Relaxed structures: P63/mmc InGaO3(11-20) on Pm-3m BaSnO3(110)

1 cell of InGaO3(11-20) on 3 of BaSnO3(110), with [1-100] along [1-10]; the film is strained by +2.9% and +1.4% in the plane and −1.7% along its normal. The learned potential PET-MAD placed the film on the substrate, for up to three pairs of terminations. DFT then relaxed up to 6 Å on each side of the interface, with the rest of the substrate held and the rest of the film rigid, and the same atoms of each slab alone.

The interface (21 Ba, 22 Ga, 22 In, 129 O and 21 Sn atoms), relaxed in r2SCAN+rVV10:
215
Lattice="0 5.8312 0 -12.3698 0 0 0 0 51.2" pbc="T T F"
O -10.307 4.471 6.705
O -6.184 4.471 6.705
O -2.061 4.471 6.705
Ba -8.245 5.684 7.713
Ba -4.122 5.684 7.713
Ba 0.001 5.684 7.713
O -8.245 2.621 7.857
O -4.122 2.621 7.857
O 0.001 2.621 7.857
Sn -10.307 2.974 7.954
Sn -6.183 2.974 7.954
Sn -2.06 2.974 7.954
O -10.308 1.304 9.153
O -6.185 1.304 9.153
O -2.061 1.304 9.153
O -10.312 4.23 9.525
O -6.188 4.23 9.525
O -2.065 4.23 9.525
O -8.247 0.017 10.784
O -4.124 0.017 10.784
O -0.001 0.017 10.784
Ba -8.249 2.889 10.835
Ba -4.126 2.889 10.835
Ba -0.003 2.889 10.835
Sn -10.309 5.826 10.788
Sn -6.185 5.826 10.788
Sn -2.062 5.826 10.788
O -10.308 1.458 12.257
O -6.185 1.458 12.257
O -2.062 1.458 12.257
O -10.308 4.373 12.257
O -6.185 4.373 12.257
O -2.062 4.373 12.257
Ba -8.246 0 13.715
Ba -4.123 0 13.715
Ba 0 0 13.715
Sn -10.308 2.916 13.715
O -8.246 2.916 13.715
Sn -6.185 2.916 13.715
O -4.123 2.916 13.715
Sn -2.062 2.916 13.715
O 0 2.916 13.715
O -10.308 1.458 15.173
O -6.185 1.458 15.173
O -2.062 1.458 15.173
O -10.308 4.373 15.173
O -6.185 4.373 15.173
O -2.062 4.373 15.173
Sn -10.308 0 16.631
O -8.246 0 16.631
Sn -6.185 0 16.631
O -4.123 0 16.631
Sn -2.062 0 16.631
O 0 0 16.631
Ba -8.246 2.916 16.631
Ba -4.123 2.916 16.631
Ba 0 2.916 16.631
O -10.308 1.458 18.088
O -6.185 1.458 18.088
O -2.062 1.458 18.088
O -10.308 4.373 18.088
O -6.185 4.373 18.088
O -2.062 4.373 18.088
Ba -8.246 0 19.546
Ba -4.123 0 19.546
Ba 0 0 19.546
Sn -10.308 2.916 19.546
O -8.246 2.916 19.546
Sn -6.185 2.916 19.546
O -4.123 2.916 19.546
Sn -2.062 2.916 19.546
O 0 2.916 19.546
O -10.308 1.458 21.004
O -6.185 1.458 21.004
O -2.062 1.458 21.004
O -10.308 4.373 21.004
O -6.185 4.373 21.004
O -2.062 4.373 21.004
O -8.256 0.048 22.414
Ba -12.343 2.919 22.445
Ba -8.255 2.921 22.418
Ba -4.127 2.905 22.404
Sn -10.3 0.031 22.5
O -12.346 0.052 22.469
Sn -6.212 5.821 22.472
O -4.143 5.819 22.527
Sn -2.047 5.814 22.459
O -10.233 4.257 23.748
O -1.956 4.277 23.789
O -6.335 4.335 23.899
O -6.298 1.442 23.988
O -2.056 1.381 23.968
O -10.223 1.472 24.084
O -4.127 2.964 25.045
Sn -2.123 2.88 25.322
Sn -6.089 2.881 25.403
Sn -10.347 3.118 25.403
Ba -4.155 5.688 25.385
Ba -8.131 0.071 25.469
Ba -0.181 0.058 25.492
O -12.342 2.79 25.557
O -8.356 2.786 25.927
O -10.353 4.95 26.307
O -2.098 4.479 26.492
O -6.269 4.344 26.72
O -5.734 1.539 27.016
O -2.466 1.625 27.019
Ga -4.146 1.782 27.959
In -7.733 3.555 27.982
O -10.106 3.243 28.208
Ga -10.448 5.105 28.179
O -12.327 5.284 28.23
O -8.529 5.509 28.237
In -1.516 3.663 28.259
O -3.747 3.438 28.496
O -4.274 0.698 29.558
O -0.275 2.553 29.571
O -8.149 2.375 29.709
O -6.183 4.465 29.729
In -7.263 0.444 29.753
In -0.785 0.549 29.815
Ga -10.174 2.369 29.773
Ga -4.222 4.589 29.798
O -10.513 0.564 29.851
O -2.185 4.777 29.987
Ga -4.127 1.546 31.32
O -10.344 3.405 31.328
O -6.141 1.47 31.363
O -2.158 1.54 31.37
In -7.138 3.43 31.379
O -4.213 3.467 31.397
In -1.112 3.476 31.39
O -8.355 5.334 31.4
Ga -10.322 5.361 31.427
O -12.292 5.33 31.497
In -7.25 0.549 33.012
O -4.158 0.519 33.01
In -1.066 0.55 33.01
O -10.341 0.582 33.012
O -12.349 2.502 33.011
Ga -10.342 2.503 33.011
O -8.335 2.47 33.012
Ga -4.159 4.427 33.01
O -2.152 4.43 33.01
O -6.165 4.46 33.013
O -6.165 1.544 34.647
Ga -4.159 1.512 34.643
O -2.152 1.514 34.644
O -4.158 3.435 34.643
O -10.341 3.497 34.645
In -7.25 3.465 34.645
In -1.066 3.466 34.644
O -12.349 5.418 34.644
Ga -10.342 5.419 34.645
O -8.335 5.386 34.646
In -7.25 0.549 36.279
O -4.158 0.519 36.276
In -1.066 0.55 36.277
O -10.341 0.582 36.278
O -12.349 2.502 36.278
Ga -10.342 2.503 36.278
O -8.335 2.47 36.279
Ga -4.159 4.427 36.277
O -2.152 4.43 36.277
O -6.165 4.46 36.28
O -6.165 1.544 37.913
Ga -4.159 1.512 37.91
O -2.152 1.514 37.911
O -4.158 3.435 37.91
O -10.341 3.497 37.912
In -7.25 3.465 37.912
In -1.066 3.466 37.91
O -12.349 5.418 37.911
Ga -10.342 5.419 37.911
O -8.335 5.386 37.912
In -7.25 0.549 39.546
O -4.158 0.519 39.543
In -1.066 0.55 39.544
O -10.341 0.582 39.545
O -12.349 2.502 39.544
Ga -10.342 2.503 39.545
O -8.335 2.47 39.546
Ga -4.159 4.427 39.544
O -2.152 4.43 39.544
O -6.165 4.46 39.547
O -2.162 1.524 41.149
Ga -4.17 1.561 41.135
In -7.295 3.477 41.143
In -1.11 3.451 41.147
Ga -10.355 5.368 41.136
O -6.168 1.573 41.194
O -10.284 3.44 41.2
O -4.101 3.489 41.198
O -12.353 5.36 41.191
O -8.348 5.401 41.151
O -12.343 2.332 42.638
O -6.159 4.595 42.639
O -10.252 0.467 42.793
O -4.065 0.627 42.791
Ga -10.304 2.365 42.809
Ga -4.121 4.56 42.809
In -7.298 0.547 42.912
In -1.114 0.55 42.911
O -8.289 2.453 42.875
O -2.104 4.473 42.877
Ga -4.107 1.887 44.215
Ga -10.29 5.039 44.217
In -6.902 3.476 44.284
In -0.713 3.451 44.283
O -2.183 1.856 44.419
O -10.658 3.238 44.4
O -4.475 3.687 44.4
O -8.367 5.07 44.418
O -6.031 1.57 44.48
O -12.213 5.356 44.477

The strained slab of P63/mmc InGaO3(11-20) alone (22 Ga, 22 In and 66 O atoms), relaxed in r2SCAN+rVV10:
110
Lattice="0 5.8312 0 -12.3698 0 0 0 0 30.24" pbc="T T F"
O -6.031 1.587 6.937
O -12.215 5.359 6.937
O -2.189 1.859 6.975
O -10.644 3.253 6.999
O -4.462 3.694 6.999
O -8.374 5.087 6.975
In -6.917 3.487 7.121
In -0.731 3.458 7.119
Ga -4.112 1.898 7.186
Ga -10.296 5.049 7.187
In -7.309 0.558 8.492
In -1.124 0.557 8.49
O -8.293 2.468 8.523
O -2.109 4.478 8.521
O -10.244 0.483 8.605
O -4.06 0.632 8.605
Ga -10.309 2.378 8.588
Ga -4.126 4.569 8.588
O -12.345 2.344 8.751
O -6.161 4.602 8.752
O -2.166 1.535 10.247
O -6.162 1.577 10.204
O -10.287 3.449 10.198
O -4.108 3.497 10.197
O -12.347 5.374 10.205
O -8.352 5.407 10.248
Ga -4.17 1.567 10.259
In -7.292 3.484 10.257
In -1.107 3.462 10.25
Ga -10.354 5.38 10.261
O -4.16 0.527 11.852
O -10.342 0.59 11.854
In -7.252 0.557 11.854
In -1.067 0.558 11.852
O -12.351 2.51 11.853
Ga -10.344 2.511 11.853
O -8.336 2.478 11.854
Ga -4.16 4.435 11.852
O -2.153 4.438 11.852
O -6.166 4.468 11.855
Ga -4.16 1.52 13.485
O -2.153 1.522 13.486
O -6.166 1.552 13.489
O -4.16 3.443 13.485
O -10.342 3.505 13.487
In -7.252 3.473 13.487
In -1.067 3.474 13.486
O -12.351 5.426 13.486
Ga -10.344 5.427 13.487
O -8.336 5.394 13.488
O -4.16 0.527 15.118
O -10.342 0.59 15.12
In -7.252 0.557 15.121
In -1.067 0.558 15.119
O -12.351 2.51 15.12
Ga -10.344 2.511 15.12
O -8.336 2.478 15.121
Ga -4.16 4.435 15.119
O -2.153 4.438 15.119
O -6.166 4.468 15.122
Ga -4.16 1.52 16.752
O -2.153 1.522 16.753
O -6.166 1.552 16.755
O -4.16 3.443 16.752
O -10.342 3.505 16.754
In -7.252 3.473 16.754
In -1.067 3.474 16.752
O -12.351 5.426 16.753
Ga -10.344 5.427 16.753
O -8.336 5.394 16.754
O -4.16 0.527 18.385
O -10.342 0.59 18.387
In -7.252 0.557 18.388
In -1.067 0.558 18.386
O -12.351 2.51 18.386
Ga -10.344 2.511 18.387
O -8.336 2.478 18.388
Ga -4.16 4.435 18.385
O -2.153 4.438 18.386
O -6.166 4.468 18.389
O -2.164 1.532 19.991
O -6.169 1.582 20.036
Ga -4.172 1.569 19.977
O -10.285 3.448 20.042
In -7.296 3.486 19.985
O -4.103 3.497 20.04
In -1.112 3.459 19.989
O -12.355 5.368 20.033
Ga -10.356 5.376 19.978
O -8.35 5.409 19.993
O -12.345 2.34 21.48
O -6.161 4.603 21.481
O -10.253 0.475 21.635
O -4.067 0.635 21.632
Ga -10.305 2.374 21.651
O -8.29 2.461 21.717
O -2.106 4.482 21.719
Ga -4.123 4.568 21.651
In -7.3 0.555 21.754
In -1.115 0.558 21.753
Ga -4.109 1.895 23.057
In -6.903 3.485 23.126
In -0.715 3.459 23.125
Ga -10.291 5.047 23.059
O -10.659 3.246 23.242
O -4.477 3.695 23.242
O -6.032 1.578 23.322
O -2.184 1.865 23.261
O -8.368 5.078 23.26
O -12.214 5.364 23.319
